Relaxed surfaces of OsMoRe16As42 (Cm)

Miller indices refer to the conventional cell with roughly a = 21.5 Å, b = 12.4 Å, c = 7.6 Å, beta = 90.6°. A slab's termination, or an adsorbate's site, needn't be the most stable one. Unless it was free, the lattice is the bulk crystal's, which may come from another functional.

A (100) slab (42 As, 1 Mo, 1 Os and 16 Re atoms), relaxed in r2SCAN+rVV10 with the first 24 atoms held:
60
Lattice="7.6243 0 0 0 12.4225 0 0 0 25.4043" pbc="T T F"
As 1.312 3.107 10.974
As 0.033 6.211 11.001
As 2.589 6.211 10.988
As 1.312 9.316 10.974
As 3.836 1.552 11.87
As 3.836 10.871 11.87
Re 5.926 0 12.117
As 0.862 0 12.16
Re 3.393 4.089 12.183
As 5.968 4.15 12.189
Re 3.393 8.334 12.183
As 5.968 8.272 12.189
Re 1.755 2.091 13.316
As 4.32 6.211 13.321
Re 1.755 10.331 13.316
As 6.803 2.059 13.368
Mo 6.888 6.211 13.444
As 6.803 10.364 13.368
As 1.329 4.629 13.633
As 1.329 7.793 13.633
As 2.531 0 14.548
As 5.082 0 14.534
As 3.824 3.111 14.545
As 3.824 9.311 14.545
As 6.963 8.972 7.282
As 0.41 0.054 7.463
As 1.245 7.872 8.228
As 1.228 4.524 8.352
As 3.369 1.898 8.585
As 5.75 6.165 8.645
As 3.362 10.497 8.579
Re 3.153 6.174 8.682
Re 0.925 10.374 8.745
Re 0.928 2.054 8.769
As 4.28 4.113 9.66
As 4.273 8.272 9.677
Re 6.856 4.078 9.826
Re 6.863 8.335 9.812
As 1.745 0.004 9.863
Re 4.252 0.003 9.868
As 6.359 1.573 9.981
As 6.358 10.876 10.011
As 6.399 4.629 15.538
As 6.412 7.768 15.508
Os 0.956 6.218 15.649
As 3.425 6.212 15.633
Re 5.903 2.125 15.712
Re 5.901 10.305 15.723
As 0.875 10.354 15.847
As 0.866 2.097 15.862
Re 4.204 4.148 16.743
Re 4.221 8.262 16.774
Re 1.989 0.035 16.853
As 7.031 0.048 16.913
As 1.772 4.324 16.966
As 1.785 8.136 16.979
As 3.9 1.691 17.188
As 3.893 10.763 17.302
As 4.717 6.161 18.058
As 5.792 9.671 18.259

A (110) slab (42 As, 1 Mo, 1 Os and 16 Re atoms), relaxed in r2SCAN+rVV10 with the first 24 atoms held:
60
Lattice="7.6243 0 0 -0.1031 12.3653 0 0 0 25.3196" pbc="T T F"
As 3.836 3.146 10.871
As 2.531 6.241 10.874
As 5.082 6.229 10.867
As 3.773 9.319 10.889
As 1.312 1.59 11.765
As 1.226 10.868 11.762
Re 6.859 0.06 12.022
As 4.294 0.052 12.077
Re 1.755 4.125 12.064
As 6.803 4.187 12.062
Re 1.707 8.333 12.09
As 6.767 8.29 12.065
Re 3.393 2.142 13.222
Re 3.301 10.315 13.241
As 5.968 2.117 13.278
As 0.826 6.215 13.253
Re 5.862 6.244 13.28
As 5.879 10.362 13.268
As 3.773 7.779 13.54
As 3.824 4.675 13.563
As 1.329 3.124 14.417
As 2.589 0.043 14.457
As 0.033 0.054 14.463
As 1.226 9.304 14.454
As 5.76 9.006 7.178
As 4.754 0.108 7.353
As 3.859 7.892 8.116
As 3.905 4.56 8.231
As 1.784 1.938 8.469
As 7.001 6.197 8.51
As 1.718 10.502 8.47
Re 1.973 6.202 8.567
Re 4.223 2.1 8.666
Re 4.157 10.382 8.652
As 0.858 4.142 9.538
As 0.828 8.286 9.57
Re 5.907 4.117 9.711
Re 5.859 8.354 9.705
Re 0.911 0.055 9.766
As 3.419 0.056 9.772
As 6.418 1.614 9.877
As 6.336 10.886 9.914
As 6.315 4.686 15.44
As 6.289 7.768 15.409
As 1.721 6.237 15.542
Re 4.203 6.233 15.55
Re 6.775 10.293 15.629
Mo 6.866 2.195 15.661
As 4.248 2.146 15.773
As 4.178 10.356 15.754
Os 0.954 4.197 16.598
Re 0.854 8.254 16.672
Re 3.147 0.086 16.768
As 5.706 0.082 16.847
As 3.402 4.342 16.928
As 3.313 8.139 16.892
As 1.267 1.745 17.11
As 1.161 10.748 17.222
As 0.419 6.162 17.935
As 6.865 9.649 18.146

A (001) slab (84 As, 2 Mo, 2 Os and 32 Re atoms), relaxed in r2SCAN+rVV10 with the first 42 atoms held:
120
Lattice="12.3658 0 0 -6.1261 10.7417 0 0 0 29.788" pbc="T T F"
As 12.313 0.031 12.333
As 6.154 3.608 12.292
Re 2.044 1.217 13.125
Re 6.195 8.363 13.125
Re 10.216 1.249 13.153
As -0.004 4.802 13.196
As -2.053 8.376 13.176
As 2.067 8.366 13.196
As 4.598 0.934 13.594
As 7.656 0.958 13.595
As 3.122 3.543 13.622
As 9.2 3.616 13.595
As 4.709 6.275 13.622
As 7.706 6.285 13.594
As -0.042 2.405 14.042
As -4.132 9.584 14.041
As 4.13 9.587 14.042
Re -2.121 5.971 14.064
Mo 2.109 5.958 14.128
Re 0.002 9.626 14.064
As 6.027 3.682 14.914
As -0.01 7.189 14.874
As 1.984 1.241 15.713
Re 6.115 1.158 15.698
As 10.231 1.24 15.714
Re 8.263 4.857 15.698
As 6.145 8.404 15.713
Os 3.911 4.911 16.071
As -3.135 7.204 16.144
As -1.572 9.896 16.144
As -1.603 4.524 16.152
As 1.46 4.505 16.195
As 3.05 7.241 16.195
As 1.516 9.893 16.152
As 8.144 2.452 16.537
Re -0.092 2.472 16.619
As 4.05 2.473 16.573
As 6.098 5.998 16.573
Re -4.11 9.571 16.605
Re 4.047 9.597 16.619
As 12.282 0.049 17.406
As -0.042 7.208 17.43
As 6.168 3.6 7.548
As 1.82 1.114 7.876
As 10.469 1.102 7.913
As 6.174 8.609 7.876
Re 6.139 1.029 8.295
Re 8.387 4.899 8.295
Os 4.02 4.848 8.385
As 1.455 4.388 8.508
As 3.149 7.304 8.508
As -1.552 4.345 8.59
As -3.221 7.289 8.569
As -1.688 9.929 8.569
As 1.696 9.937 8.59
As 3.961 2.354 8.843
As 6.157 6.135 8.843
As 8.298 2.363 8.853
Re -0.032 2.376 9.104
Re -4.144 9.59 9.093
Re 4.16 9.593 9.104
As 0.021 7.171 9.667
As 12.324 0.025 9.85
As 6.145 1.202 10.671
Re -0.017 4.698 10.669
As 4.113 4.794 10.715
As 8.24 4.808 10.671
Re -2.134 8.423 10.66
Re 2.151 8.429 10.669
As 3.045 0.029 11.063
As 9.232 0.039 11.078
As 1.537 2.711 11.071
As 10.779 2.703 11.078
As 4.646 8.063 11.071
As 7.723 8.082 11.063
Re 4.044 2.365 11.505
Re 8.249 2.391 11.514
As -2.027 6.015 11.479
As 2.016 6.012 11.498
Re 6.189 6.057 11.505
As 0.011 9.523 11.479
Re -2.144 8.429 18.224
As 6.088 1.277 18.282
Re -0.077 4.774 18.254
As 8.147 4.821 18.282
Re 2.055 8.444 18.254
As 4.037 4.838 18.476
As 3 0.035 18.679
As 9.172 0.046 18.682
As 1.443 2.74 18.691
As 10.744 2.751 18.682
As 4.574 8.131 18.691
As 7.695 8.118 18.679
Re 3.954 2.385 19.117
Re 8.23 2.402 19.071
As -2.123 6.028 19.085
Re 6.127 6.126 19.117
As -0.049 9.6 19.085
As 1.963 6.043 19.191
As 12.259 0.062 19.903
As 6.115 3.631 20.082
Re 1.932 1.218 20.649
Re 10.23 1.24 20.646
Re 6.138 8.46 20.649
As -0.077 4.69 20.931
As -2.238 8.483 20.895
As 2.127 8.485 20.931
As 4.371 0.873 21.198
As 7.782 0.881 21.167
As 2.88 3.506 21.235
As 9.329 3.545 21.167
As 4.621 6.504 21.235
As 7.647 6.513 21.198
Re -2.302 5.934 21.465
Re -0.056 9.802 21.465
Mo 2.183 5.915 21.63
As -0.095 2.212 21.885
As -4.373 9.723 21.875
As 4.271 9.729 21.885
As -0.124 7.255 22.189
